Relaxed structures: F-43m ZnTe(110) on P21/c As2Se3(010)

2 cells of ZnTe(110) on 1 of As2Se3(010), with [1-10] along [100]; the film is strained by +0.4% and −0.7% in the plane and +0.2% along its normal. The learned potential PET-MAD placed the film on the substrate, for up to three pairs of terminations. DFT then relaxed up to 6 Å on each side of the interface, with the rest of the substrate held and the rest of the film rigid, and the same atoms of each slab alone.

The interface (20 As, 30 Se, 18 Te and 18 Zn atoms), relaxed in r2SCAN+rVV10:
86
Lattice="4.3063 0 0 -0.1093 12.1222 0 0 0 56" pbc="T T F"
Se 2.314 10.37 6.592
Se 2.379 4.961 6.747
As 3.853 12.05 7.441
As 3.94 3.297 7.583
Se 0.331 7.639 7.64
Se 2.532 1.573 8.58
As 1.745 9.346 8.675
As 1.745 6.024 8.793
Se 0.171 11.004 9.499
Se 0.216 4.325 9.676
Se 4.123 7.921 11.576
Se 4.177 1.185 11.86
As 2.615 6.195 12.423
As 2.608 2.859 12.641
Se 1.805 10.65 12.688
Se 4.013 4.589 13.648
As 0.4 8.92 13.695
As 0.517 0.134 13.913
Se 1.97 7.246 14.476
Se 2.025 1.86 14.761
Se 2.172 10.262 16.567
Se 2.227 4.877 16.851
As 3.68 11.988 17.414
As 3.797 3.203 17.633
Se 0.184 7.533 17.679
Se 2.391 1.472 18.639
As 1.589 9.264 18.686
As 1.582 5.927 18.904
Se 0.02 10.938 19.467
Se 0.074 4.201 19.752
Se 4.123 7.921 21.558
Se 4.177 1.185 21.843
As 2.615 6.195 22.405
As 2.608 2.859 22.623
Se 1.805 10.65 22.67
Se 4.013 4.589 23.63
As 0.4 8.92 23.677
As 0.517 0.134 23.895
Se 1.97 7.246 24.458
Se 2.025 1.86 24.742
Se 2.341 10.309 26.609
Se 2.383 4.932 26.845
As 3.873 11.995 27.445
As 3.97 3.287 27.632
Se 0.353 7.612 27.809
Se 2.516 1.528 28.433
As 1.781 9.355 28.763
As 1.795 5.969 28.938
Se 0.204 11.024 29.588
Se 0.112 4.356 29.799
Te 2.5 1.588 31.93
Te 2.291 7.851 31.862
Zn 0.354 2.981 32.203
Zn 0.131 9.149 32.456
Te 0.238 4.858 34.062
Zn 2.378 6.382 34.084
Zn 2.459 0.384 34.198
Te 0.194 10.97 34.254
Te 2.415 1.883 36.344
Zn 0.257 3.401 36.283
Te 2.381 7.864 36.285
Zn 0.225 9.381 36.348
Zn 2.45 0.33 38.468
Te 0.245 4.875 38.468
Zn 2.396 6.391 38.468
Te 0.191 10.936 38.468
Te 2.426 1.844 40.625
Zn 0.27 3.361 40.625
Te 2.371 7.905 40.625
Zn 0.215 9.422 40.625
Zn 2.45 0.33 42.782
Te 0.245 4.875 42.782
Zn 2.396 6.391 42.782
Te 0.191 10.936 42.782
Zn 0.267 3.349 44.909
Zn 0.212 9.41 44.909
Te 2.425 1.827 44.953
Te 2.371 7.888 44.953
Te 0.248 4.882 47.057
Te 0.194 10.943 47.057
Zn 2.449 0.348 47.167
Zn 2.395 6.409 47.167
Zn 0.281 2.895 48.701
Zn 0.226 8.956 48.701
Te 2.433 1.683 49.431
Te 2.379 7.744 49.431

The strained slab of F-43m ZnTe(110) alone (18 Te and 18 Zn atoms), relaxed in r2SCAN+rVV10:
36
Lattice="4.3063 0 0 -0.1093 12.1222 0 0 0 30.72" pbc="T T F"
Te 2.423 1.679 6.554
Te 2.367 7.739 6.555
Zn 0.267 2.892 7.282
Zn 0.211 8.953 7.283
Zn 2.446 0.347 8.821
Zn 2.391 6.406 8.821
Te 0.242 4.88 8.928
Te 0.187 10.941 8.927
Te 2.426 1.828 11.033
Te 2.37 7.887 11.031
Zn 0.269 3.349 11.078
Zn 0.213 9.41 11.078
Zn 2.45 0.333 13.203
Te 0.245 4.877 13.204
Zn 2.396 6.394 13.203
Te 0.19 10.938 13.204
Te 2.426 1.847 15.36
Zn 0.27 3.364 15.36
Te 2.371 7.908 15.36
Zn 0.215 9.425 15.36
Zn 2.45 0.333 17.517
Te 0.245 4.877 17.517
Zn 2.396 6.394 17.517
Te 0.19 10.938 17.517
Zn 0.267 3.352 19.644
Zn 0.212 9.413 19.644
Te 2.425 1.83 19.688
Te 2.371 7.891 19.688
Te 0.248 4.885 21.792
Te 0.194 10.946 21.792
Zn 2.449 0.35 21.902
Zn 2.394 6.412 21.902
Zn 0.281 2.897 23.436
Zn 0.226 8.958 23.436
Te 2.433 1.685 24.166
Te 2.378 7.746 24.166
